Relaxed point defects in Hf6ZnMo2W3Re6 (C2)

Each is one defect in a periodic cell, named by the atoms that it adds and removes. Nearby atoms may have rearranged, and its site needn't be the most stable one. Unless it was free, the lattice is the bulk crystal's, which may come from another functional.

One Hf vacancy (Hf23Mo8Re24W12Zn4), relaxed in r2SCAN:
71
Lattice="0 -10.5254 0 9.2421 5.2627 -0.0607 -3.1716 0 12.9143" pbc="T T T"
Zn 0.003 -7.896 0.002
Mo 2.306 -6.569 -0.005
Zn 4.624 -5.259 -0.027
Mo 6.934 -3.927 -0.014
Zn 0.007 -2.618 0.009
Mo 2.353 -1.318 -0.003
Mo 6.946 -1.295 -0.043
Zn 4.64 0.006 -0.031
Mo 6.952 1.306 -0.029
Mo 6.933 3.939 -0.027
Hf 4.573 -2.64 1.61
Hf 4.568 2.64 1.611
Hf -0.038 -5.269 1.653
Re 3.038 -5.271 2.1
Re 7.664 -2.623 2.085
Re 3.068 -0.007 2.102
Re 7.658 2.597 2.079
Hf 1.48 -7.974 2.64
Hf 6.208 -5.254 2.632
Hf 1.496 -2.562 2.643
Hf 6.147 0 2.667
Re 3.838 -6.617 4.234
W 3.832 -3.931 4.228
Re 3.838 -1.356 4.247
W -0.79 -1.289 4.242
W 3.832 1.335 4.236
Re -0.78 -9.253 4.263
W -0.783 -6.561 4.269
Re 1.468 -5.269 4.269
Re -0.777 -3.988 4.274
Re 6.082 -2.631 4.258
Re 1.452 -0.002 4.267
Re 6.082 2.623 4.253
Hf 1.5 -7.913 5.885
Hf 6.121 -5.28 5.859
Hf 1.497 -2.645 5.88
Hf 6.119 -0.017 5.872
W 3.035 -5.294 6.424
W -1.585 -2.655 6.45
W 7.653 -2.664 6.396
W 3.032 -0.032 6.422
Hf 4.569 -2.653 6.947
Hf 4.571 2.617 6.947
Hf -0.048 -5.279 6.976
Hf -0.05 -0.018 6.974
Re -0.016 -7.897 8.6
Re 2.228 -6.615 8.61
Re 4.609 -5.267 8.581
Re 6.849 -3.984 8.587
W 2.233 -3.931 8.616
Re -0.016 -2.635 8.6
Re 2.229 -1.357 8.605
W 6.854 -1.296 8.587
Re 4.604 -0.004 8.574
W 2.234 1.337 8.611
Re 6.849 1.278 8.578
W 6.857 3.965 8.592
Hf -0.083 -5.259 10.205
Hf 4.541 -2.639 10.182
Hf -0.073 0.002 10.22
Hf 4.541 2.643 10.179
Re 3.035 -0.004 10.749
Re -1.596 -7.901 10.788
Re 3.037 -5.268 10.768
Re -1.598 -2.636 10.788
Hf 1.501 -7.892 11.238
Hf 6.143 -5.268 11.245
Hf 1.502 -2.638 11.241
Hf 6.115 -0.002 11.203
Mo -0.868 -3.942 12.893
Mo -0.824 1.331 12.894

One W vacancy (Hf24Mo8Re24W11Zn4), relaxed in r2SCAN:
71
Lattice="0 -10.5254 0 9.2421 5.2627 -0.0607 -3.1716 0 12.9143" pbc="T T T"
Zn 0.008 -7.884 0.018
Mo 2.317 -6.572 -0.011
Mo 6.933 -6.573 -0.039
Zn 4.628 -5.248 -0.012
Mo 2.308 -3.947 -0.016
Mo 6.944 -3.93 -0.004
Zn -0.001 -2.632 0.012
Mo 2.311 -1.314 -0.001
Mo 6.941 -1.301 -0.006
Zn 4.618 0 -0.028
Mo 6.933 1.316 -0.019
Hf 4.549 -2.627 1.626
Hf 4.57 2.638 1.619
Hf -0.05 -5.263 1.669
Hf -0.036 0 1.662
Re 3.026 -5.271 2.122
Re 7.676 -2.615 2.137
Re 3.04 -0.007 2.11
Re 7.671 2.601 2.094
Hf 1.532 -7.889 2.67
Hf 6.151 -5.246 2.652
Hf 1.508 -2.656 2.702
Hf 6.13 0.005 2.653
Re 3.835 -6.611 4.242
W 3.836 -3.93 4.231
Re 6.146 -2.591 4.241
Re 3.85 -1.361 4.249
W 3.835 1.333 4.24
Re -0.778 -9.183 4.26
Re 1.376 -5.323 4.282
Re -0.78 -4.087 4.285
W -0.798 -1.294 4.266
Re 1.454 0.007 4.279
Re 6.086 2.625 4.251
Hf 1.524 -7.919 5.909
Hf 6.131 -5.25 5.864
Hf 1.489 -2.668 5.885
Hf 6.103 -0.006 5.885
W -1.565 -7.894 6.391
W 3.016 -5.299 6.396
W 3.031 -0.038 6.425
W 7.656 2.582 6.367
Hf 4.576 -2.642 6.94
Hf -0.041 -5.269 7.003
Hf -0.048 -0.009 6.971
Hf 4.576 2.623 6.951
Re 6.857 -3.981 8.549
Re -0.014 -7.892 8.576
Re 2.238 -6.611 8.605
Re 4.607 -5.266 8.558
W 2.242 -3.93 8.608
Re -0.016 -2.634 8.596
Re 2.232 -1.355 8.608
W 6.864 -1.295 8.558
Re 4.607 -0.007 8.578
W 2.234 1.337 8.614
Re 6.853 1.279 8.577
W 6.858 3.967 8.572
Hf -0.074 -5.264 10.208
Hf 4.553 -2.639 10.175
Hf -0.085 0.005 10.196
Hf 4.543 2.631 10.176
Re -1.605 -7.906 10.767
Re 3.028 -5.271 10.762
Re -1.601 -2.641 10.784
Re 3.028 -0.018 10.762
Hf 1.5 -7.9 11.228
Hf 6.121 -5.264 11.201
Hf 1.507 -2.639 11.236
Hf 6.127 -0.015 11.204
Mo -0.862 -9.203 12.886

One Mo vacancy (Hf24Mo7Re24W12Zn4), relaxed in r2SCAN:
71
Lattice="0 -10.5254 0 9.2421 5.2627 -0.0607 -3.1716 0 12.9143" pbc="T T T"
Zn 0.069 -7.964 0.012
Zn 4.621 -5.254 -0.031
Mo 6.954 -3.936 -0.041
Zn 0 -2.623 0.003
Mo 2.284 -1.207 0.032
Mo 6.912 1.321 -0.032
Hf 4.529 -2.604 1.586
Hf 4.575 2.645 1.632
Hf -0.053 -5.293 1.658
Hf -0.079 -0.031 1.672
Re 3.027 -5.301 2.072
Re 7.679 -2.639 2.059
Re 3.009 0.025 2.078
Re 7.661 2.622 2.074
Hf 6.133 -5.247 2.648
Hf 1.515 -2.629 2.65
Hf 6.143 0.006 2.641
Hf 1.525 -7.895 2.704
Re 3.835 -6.617 4.25
W 3.828 -3.928 4.22
Re 6.077 -2.63 4.241
Re 3.828 -1.353 4.223
W 3.826 1.33 4.222
Re -0.789 -9.249 4.287
W -0.79 -6.566 4.273
Re 1.464 -5.273 4.276
Re -0.783 -3.993 4.277
W -0.794 -1.301 4.274
Re 1.454 -0.008 4.271
Re 6.078 2.624 4.252
Hf 1.498 -7.92 5.904
Hf 6.119 -5.281 5.872
Hf 1.499 -2.652 5.892
Hf 6.116 -0.027 5.871
W 3.039 -5.292 6.427
W 3.04 -0.037 6.417
W 7.651 2.594 6.4
W -1.588 -7.925 6.469
Hf -0.049 -5.284 6.992
Hf 4.575 -2.651 6.956
Hf -0.043 -0.019 6.983
Hf 4.573 2.608 6.953
Re -0.003 -7.9 8.613
Re 2.239 -6.615 8.609
Re 4.614 -5.268 8.575
Re 6.859 -3.988 8.592
W 2.235 -3.924 8.614
Re -0.016 -2.632 8.61
Re 2.236 -1.352 8.609
W 6.866 -1.307 8.606
Re 4.614 -0.013 8.584
W 2.247 1.332 8.605
Re 6.856 1.27 8.597
W 6.865 3.964 8.586
Hf -0.064 -5.26 10.234
Hf 4.551 -2.631 10.187
Hf -0.073 0.01 10.178
Hf 4.562 2.618 10.179
Re 3.032 -5.262 10.75
Re -1.56 -7.907 10.818
Re -1.579 -2.613 10.81
Re 3.01 -0.004 10.767
Hf 1.527 -7.864 11.215
Hf 6.117 -5.277 11.195
Hf 1.502 -2.606 11.229
Hf 6.161 -0.031 11.238
Mo -0.827 -6.664 12.886
Mo 3.758 -6.571 12.861
Mo -0.862 -3.93 12.888
Mo 3.759 -1.307 12.864
Zn 1.385 0.078 12.874

One Re vacancy (Hf24Mo8Re23W12Zn4), relaxed in r2SCAN:
71
Lattice="0 -10.5254 0 9.2421 5.2627 -0.0607 -3.1716 0 12.9143" pbc="T T T"
Mo 6.948 -3.929 -0.032
Zn 0.009 -2.623 0.018
Mo 6.94 -1.315 -0.045
Mo 6.943 1.316 -0.032
Hf 4.559 -2.631 1.63
Hf 4.562 2.631 1.597
Hf -0.051 -5.264 1.662
Hf -0.054 0.001 1.661
Re 3.04 -5.298 2.074
Re 7.673 -2.636 2.095
Re 3.037 0.028 2.07
Re 7.665 2.628 2.081
Hf 1.518 -7.891 2.653
Hf 6.148 -5.257 2.661
Hf 1.544 -2.624 2.679
Hf 6.15 0.001 2.662
Re 3.845 -6.613 4.243
W 3.845 -3.927 4.247
W 3.838 1.328 4.237
Re -0.775 -9.249 4.31
W -0.78 -6.556 4.304
Re 1.475 -5.265 4.281
Re -0.77 -3.984 4.289
Re 6.096 -2.634 4.283
Re 3.851 -1.354 4.252
W -0.774 -1.298 4.283
Re 1.474 -0.006 4.281
Re 6.089 2.627 4.26
Hf 1.507 -7.916 5.905
Hf 6.131 -5.28 5.885
Hf 1.512 -2.653 5.913
Hf 6.13 -0.024 5.893
W 3.043 -5.297 6.432
W 3.047 -0.032 6.435
W -1.573 -7.918 6.51
W -1.577 -2.667 6.471
Hf -0.046 -5.299 7.018
Hf 4.599 -2.651 6.986
Hf -0.036 -0.018 7.006
Hf 4.577 2.611 6.951
Re 2.229 -6.623 8.618
Re 4.623 -5.263 8.579
W 2.248 -3.931 8.62
Re -0.012 -2.637 8.615
Re 2.246 -1.354 8.616
Re 4.635 -0.02 8.584
W 2.233 1.337 8.619
Re 6.864 1.255 8.586
W 6.867 3.973 8.586
Re -0.051 -7.91 8.713
Re 6.885 -3.963 8.692
W 6.895 -1.348 8.719
Hf 4.55 2.636 10.149
Hf -0.037 -5.236 10.221
Hf 4.517 -2.633 10.18
Hf -0.05 -0.011 10.216
Re 3.035 -5.261 10.757
Re -1.602 -2.636 10.796
Re 3.035 -0.009 10.754
Hf 1.552 -7.892 11.236
Hf 6.089 -5.318 11.218
Hf 1.501 -2.63 11.239
Hf 6.077 0.077 11.233
Mo -0.86 -9.147 12.839
Mo -0.864 -6.612 12.836
Zn 6.077 -2.617 12.803
Mo 3.768 -6.563 12.865
Zn 1.454 -5.266 12.879
Mo -0.871 -3.973 12.872
Mo -0.869 -1.273 12.883
Zn 1.452 0.015 12.874

One Zn vacancy (Hf24Mo8Re24W12Zn3), relaxed in r2SCAN:
71
Lattice="0 -10.5254 0 9.2421 5.2627 -0.0607 -3.1716 0 12.9143" pbc="T T T"
Mo 2.243 -6.585 -0.009
Zn 4.624 -5.255 -0.028
Mo 7.011 -3.922 -0.039
Zn 0 -2.626 0
Mo 2.312 -1.305 -0.006
Mo 6.934 1.319 -0.039
Hf 4.599 -2.632 1.6
Hf 4.555 2.628 1.61
Hf -0.041 -5.249 1.663
Hf -0.043 -0.019 1.666
Re 7.72 -2.636 2.04
Re 3.045 -5.274 2.093
Re 3.044 -0.001 2.093
Re 7.67 2.625 2.068
Hf 6.158 -5.258 2.633
Hf 6.158 0.003 2.634
Hf 1.531 -7.892 2.693
Hf 1.545 -2.629 2.679
Re 3.846 -6.616 4.244
W 3.847 -3.928 4.231
Re 6.102 -2.636 4.231
Re 3.852 -1.357 4.236
W 3.84 1.331 4.236
Re 6.088 2.628 4.249
Re -0.773 -9.245 4.27
W -0.778 -6.565 4.265
Re 1.471 -5.264 4.286
Re -0.777 -3.987 4.28
W -0.781 -1.297 4.274
Re 1.472 -0.01 4.285
Hf 1.502 -7.914 5.904
Hf 6.123 -5.278 5.864
Hf 1.501 -2.651 5.903
Hf 6.123 -0.024 5.863
W 3.035 -5.294 6.427
W 3.036 -0.031 6.427
W -1.586 -7.926 6.457
W -1.586 -2.664 6.457
Hf 4.569 -2.651 6.95
Hf -0.052 -5.287 6.99
Hf -0.052 -0.015 6.989
Hf 4.57 2.612 6.951
Re -0.031 -7.899 8.623
Re 2.218 -6.62 8.618
Re 4.598 -5.272 8.569
Re 6.843 -3.983 8.584
W 2.23 -3.932 8.618
Re -0.018 -2.635 8.605
Re 2.224 -1.353 8.61
W 6.848 -1.302 8.589
Re 4.599 -0.002 8.568
W 2.224 1.335 8.622
Re 6.847 1.275 8.574
W 6.851 3.966 8.579
Hf -0.088 -5.26 10.22
Hf 4.539 -2.629 10.16
Hf -0.088 0.005 10.221
Hf 4.526 2.634 10.175
Re -1.65 -7.899 10.814
Re 3.027 -5.264 10.76
Re -1.6 -2.638 10.785
Re 3.025 -0.011 10.76
Hf 6.114 -5.282 11.188
Hf 1.516 -2.634 11.243
Hf 6.111 0.014 11.19
Hf 1.472 -7.895 11.253
Mo -0.941 -9.185 12.893
Mo 3.759 -6.567 12.86
Mo -0.864 -3.944 12.893
Mo 3.828 -1.322 12.862
Zn 1.447 0.008 12.882
